Relaxed structures: Cmcm KCuO2(110) on R3m MoS2(0001)

1 cell of KCuO2(110) on 4 of MoS2(0001), with [001] along [10-10]; the film is strained by +2.8% and +1.8% in the plane and −3.5% along its normal. The learned potential PET-MAD placed the film on the substrate, for up to three pairs of terminations. DFT then relaxed up to 6 Å on each side of the interface, with the rest of the substrate held and the rest of the film rigid, and the same atoms of each slab alone.

The interface (12 Cu, 12 K, 16 Mo, 24 O and 32 S atoms), relaxed in r2SCAN+rVV10:
96
Lattice="0 5.5037 0 -6.3551 0 0 0 0 60.48" pbc="T T F"
S -4.768 0.926 7.233
S -1.591 0.926 7.233
S -3.18 3.678 7.233
S -0.002 3.678 7.233
Mo -3.18 0.008 8.788
Mo -0.003 0.008 8.788
Mo -4.769 2.76 8.788
Mo -1.591 2.76 8.788
S -4.768 0.927 10.341
S -1.591 0.927 10.341
S -3.179 3.679 10.341
S -0.002 3.679 10.341
S -3.178 0 13.376
S 0 0 13.376
S -4.766 2.752 13.376
S -1.589 2.752 13.376
Mo -3.178 1.835 14.931
Mo 0 1.835 14.931
Mo -4.766 4.586 14.931
Mo -1.589 4.586 14.931
S -3.178 0 16.486
S 0 0 16.486
S -4.766 2.752 16.486
S -1.589 2.752 16.486
S -3.178 1.835 19.579
S 0 1.835 19.579
S -4.766 4.586 19.579
S -1.589 4.586 19.579
Mo -4.766 0.917 21.133
Mo -1.589 0.917 21.133
Mo -3.178 3.669 21.133
Mo 0 3.669 21.133
S -3.178 1.835 22.689
S 0 1.835 22.689
S -4.766 4.586 22.689
S -1.589 4.586 22.689
S -4.769 0.921 25.777
S -1.591 0.92 25.779
S -6.354 3.672 25.78
S -3.182 3.67 25.774
Mo -0.001 0.001 27.331
Mo -4.764 2.757 27.335
Mo -1.595 2.761 27.331
Mo -3.183 5.498 27.328
S -4.759 0.92 28.879
S -1.604 0.923 28.875
S -3.18 3.672 28.897
S -0.002 3.668 28.896
K -0.019 0.541 31.615
O -4.308 1.951 32.207
O -4.306 4.669 32.203
Cu -3.16 0.558 32.473
Cu -3.126 3.309 32.488
O -1.976 1.915 32.805
O -1.977 4.704 32.805
K -6.202 3.308 33.617
K -1.865 0.567 35.288
O -6.045 1.967 36.017
O -6.046 4.672 36.014
Cu -4.933 0.565 36.409
Cu -4.888 3.322 36.443
O -3.775 4.728 36.848
O -3.78 1.931 36.851
K -1.57 3.312 37.544
K -3.432 0.57 39.196
O -1.224 1.956 39.889
O -1.23 4.662 39.89
Cu -0.117 0.565 40.302
Cu -0.072 3.322 40.335
O -5.319 1.931 40.744
O -5.313 4.728 40.74
K -3.109 3.312 41.436
K -4.97 0.57 43.088
O -2.762 1.956 43.781
O -2.768 4.662 43.782
Cu -1.655 0.565 44.194
Cu -1.61 3.322 44.227
O -0.502 1.931 44.636
O -0.496 4.728 44.632
K -4.647 3.312 45.328
K -0.153 0.57 46.981
O -4.3 1.956 47.673
O -4.307 4.662 47.674
Cu -3.193 0.565 48.086
Cu -3.148 3.322 48.119
O -2.04 1.931 48.528
O -2.034 4.728 48.525
K -6.232 3.323 49.288
K -1.972 0.572 50.92
O -6.223 1.96 51.862
O -6.223 4.686 51.861
Cu -5.055 0.572 52.121
Cu -5.027 3.324 52.128
O -3.865 1.933 52.342
O -3.864 4.716 52.338
K -1.808 3.32 53.141

The strained slab of Cmcm KCuO2(110) alone (12 Cu, 12 K and 24 O atoms), relaxed in r2SCAN+rVV10:
48
Lattice="0 5.5037 0 -6.3551 0 0 0 0 35.84" pbc="T T F"
K -0.039 0.592 7.065
O -4.354 1.981 7.855
O -4.354 4.708 7.858
Cu -3.192 0.593 8.082
Cu -3.163 3.345 8.092
O -1.994 1.951 8.353
O -1.993 4.739 8.355
K -6.243 3.341 9.261
K -1.962 0.582 10.904
O -6.16 1.979 11.674
O -6.162 4.685 11.675
Cu -5.051 0.578 12.074
Cu -5.006 3.334 12.107
O -3.897 1.943 12.516
O -3.892 4.741 12.513
K -1.688 3.324 13.209
K -3.549 0.583 14.861
O -1.341 1.968 15.553
O -1.347 4.674 15.554
Cu -0.234 0.578 15.966
Cu -0.189 3.334 15.999
O -5.436 1.943 16.409
O -5.43 4.741 16.405
K -3.226 3.324 17.101
K -5.087 0.583 18.753
O -2.879 1.968 19.445
O -2.886 4.674 19.447
Cu -1.772 0.578 19.858
Cu -1.727 3.334 19.892
O -0.619 1.943 20.301
O -0.613 4.741 20.297
K -4.764 3.324 20.993
K -0.27 0.583 22.645
O -4.417 1.968 23.338
O -4.424 4.674 23.339
Cu -3.31 0.578 23.751
Cu -3.265 3.334 23.784
O -2.157 1.943 24.193
O -2.152 4.741 24.189
K -6.349 3.335 24.952
K -2.089 0.585 26.585
O -6.34 1.972 27.527
O -6.341 4.699 27.526
Cu -5.173 0.585 27.786
Cu -5.144 3.336 27.793
O -3.982 1.945 28.007
O -3.981 4.728 28.003
K -1.926 3.333 28.805
